Relaxed structures: Pm-3m CsPbCl3(100) on P4/nmm SrTiN2(001)

1 cell of CsPbCl3(100) on 2 of SrTiN2(001), with [001] along [110]; the film is strained by −2.5% and −2.5% in the plane and +1.1% along its normal. The learned potential PET-MAD placed the film on the substrate, for up to three pairs of terminations. DFT then relaxed up to 6 Å on each side of the interface, with the rest of the substrate held and the rest of the film rigid, and the same atoms of each slab alone.

The interface (12 Cl, 4 Cs, 24 N, 4 Pb, 12 Sr and 12 Ti atoms), relaxed in r2SCAN+rVV10:
68
Lattice="3.877 3.877 0 -3.877 3.877 0 0 0 57.6" pbc="T T F"
Sr 0.007 1.942 7.177
Sr 0.007 5.819 7.177
N -1.935 3.877 7.333
N 1.942 3.877 7.333
Ti -1.937 3.88 9.149
Ti 1.94 3.88 9.149
N -0.002 0.002 9.809
N 1.935 1.941 9.811
N -0.002 3.879 9.809
N 1.935 5.818 9.811
Ti 0 1.94 10.467
Ti 0 5.817 10.467
N 0 1.939 12.295
N 0 5.816 12.295
Sr -1.938 3.877 12.401
Sr 1.938 3.877 12.401
Sr 0 1.939 14.891
Sr 0 5.816 14.891
N -1.938 3.877 14.998
N 1.938 3.877 14.998
Ti -1.938 3.877 16.826
Ti 1.938 3.877 16.826
N 0 0 17.492
N -1.938 1.939 17.492
N 1.939 1.939 17.492
N 0 3.877 17.492
Ti 0 1.939 18.159
Ti 0 5.816 18.159
N 0 1.939 19.987
N 0 5.816 19.987
Sr -1.938 3.877 20.093
Sr 1.938 3.877 20.093
Sr 0 1.939 22.583
Sr 0 5.816 22.583
N -1.938 3.877 22.69
N 1.938 3.877 22.69
Ti -1.938 3.877 24.512
Ti 1.939 3.877 24.512
N 0 3.894 25.175
N -1.922 5.816 25.175
N 1.922 5.816 25.175
N 0 7.738 25.175
Ti 0 1.939 25.826
Ti 0.001 5.816 25.85
N 0 1.939 27.598
N 0 5.816 27.721
Sr -1.937 3.878 27.802
Sr 1.939 3.878 27.802
Pb 0.002 5.818 30.306
Cl -1.937 3.881 30.722
Cl 1.94 3.878 30.722
Cl 0.004 5.818 33.261
Cs 0.003 1.949 33.429
Cl -1.935 3.883 36.085
Cl 1.942 3.883 36.085
Pb 0.004 5.822 36.085
Cs 0.004 1.945 38.927
Cl 0.004 5.822 38.927
Cl -1.935 3.883 41.77
Cl 1.942 3.883 41.77
Pb 0.004 5.822 41.77
Cs 0.004 1.945 44.612
Cl 0.004 5.822 44.612
Cl -1.942 3.897 47.389
Cl 1.928 3.876 47.385
Pb 0 5.829 47.551
Cs 0.002 1.949 49.837
Cl -0.016 5.823 50.355

The strained slab of Pm-3m CsPbCl3(100) alone (12 Cl, 4 Cs and 4 Pb atoms), relaxed in r2SCAN+rVV10:
20
Lattice="3.877 3.877 0 -3.877 3.877 0 0 0 33.6" pbc="T T F"
Pb 0.004 5.82 6.893
Cl -1.935 3.882 7.342
Cl 1.943 3.881 7.341
Cl 0.005 5.82 9.598
Cs 0.008 1.943 9.698
Cl -1.933 3.886 12.467
Cl 1.944 3.886 12.467
Pb 0.005 5.825 12.467
Cs 0.005 1.948 15.31
Cl 0.005 5.825 15.31
Cl -1.933 3.886 18.152
Cl 1.944 3.886 18.152
Pb 0.005 5.825 18.152
Cs 0.005 1.948 20.995
Cl 0.005 5.825 20.995
Cl -1.941 3.901 23.771
Cl 1.93 3.879 23.768
Pb 0.001 5.832 23.934
Cs 0.004 1.952 26.22
Cl -0.014 5.826 26.738

The interface (12 Cl, 4 Cs, 24 N, 4 Pb, 12 Sr and 12 Ti atoms), relaxed in r2SCAN+rVV10:
68
Lattice="3.877 3.877 0 -3.877 3.877 0 0 0 57.6" pbc="T T F"
Sr 0.007 1.942 7.191
Sr 0.007 5.819 7.191
N -1.935 3.877 7.348
N 1.942 3.877 7.348
Ti -1.937 3.88 9.163
Ti 1.94 3.88 9.163
N -0.002 0.002 9.823
N 1.935 1.941 9.825
N -0.002 3.879 9.823
N 1.935 5.818 9.825
Ti 0 1.94 10.481
Ti 0 5.817 10.481
N 0 1.939 12.309
N 0 5.816 12.309
Sr -1.938 3.877 12.416
Sr 1.938 3.877 12.416
Sr 0 1.939 14.906
Sr 0 5.816 14.906
N -1.938 3.877 15.012
N 1.938 3.877 15.012
Ti -1.938 3.877 16.84
Ti 1.938 3.877 16.84
N 0 0 17.507
N -1.938 1.939 17.507
N 1.939 1.939 17.507
N 0 3.877 17.507
Ti 0 1.939 18.173
Ti 0 5.816 18.173
N 0 1.939 20.001
N 0 5.816 20.001
Sr -1.938 3.877 20.108
Sr 1.938 3.877 20.108
Sr 0 1.939 22.598
Sr 0 5.816 22.598
N -1.938 3.877 22.704
N 1.938 3.877 22.704
Ti -1.933 3.878 24.526
Ti 1.933 3.878 24.525
N 3.877 3.876 25.124
N 1.941 1.941 25.192
N 1.935 5.817 25.193
N 0 3.883 25.264
Ti 0 1.913 25.852
Ti -0.001 5.846 25.863
N 0.001 1.84 27.653
N -0.001 5.911 27.684
Sr -1.862 3.886 27.787
Sr 1.859 3.887 27.777
Cl -0.055 3.682 30.568
Cs -0.034 7.172 31.069
Pb -0.048 3.451 33.382
Cl 1.924 5.349 33.547
Cl -2.013 5.354 33.547
Cl -0.05 3.465 36.263
Cs -0.05 7.342 36.263
Pb -0.05 3.465 39.105
Cl -1.988 5.403 39.105
Cl 1.889 5.403 39.105
Cl -0.05 3.465 41.948
Cs -0.05 7.342 41.948
Pb -0.05 3.465 44.79
Cl -1.988 5.403 44.79
Cl 1.889 5.403 44.79
Cs -0.048 7.333 47.568
Cl -0.051 3.458 47.673
Cl -1.992 5.396 49.931
Cl 1.885 5.397 49.927
Pb -0.054 3.46 50.399

The strained slab of Pm-3m CsPbCl3(100) alone (12 Cl, 4 Cs and 4 Pb atoms), relaxed in r2SCAN+rVV10:
20
Lattice="3.877 3.877 0 -3.877 3.877 0 0 0 33.6" pbc="T T F"
Cl -0.069 3.455 6.885
Cs -0.088 7.339 7.409
Pb -0.077 3.46 9.691
Cl -2.028 5.385 9.831
Cl 1.857 5.404 9.831
Cl -0.071 3.46 12.603
Cs -0.071 7.337 12.603
Pb -0.071 3.46 15.445
Cl -2.009 5.399 15.445
Cl 1.868 5.399 15.445
Cl -0.071 3.46 18.288
Cs -0.071 7.337 18.288
Pb -0.071 3.46 21.131
Cl -2.009 5.399 21.131
Cl 1.868 5.399 21.131
Cs -0.069 7.329 23.909
Cl -0.072 3.453 24.013
Cl -2.013 5.392 26.271
Cl 1.863 5.393 26.267
Pb -0.075 3.456 26.739
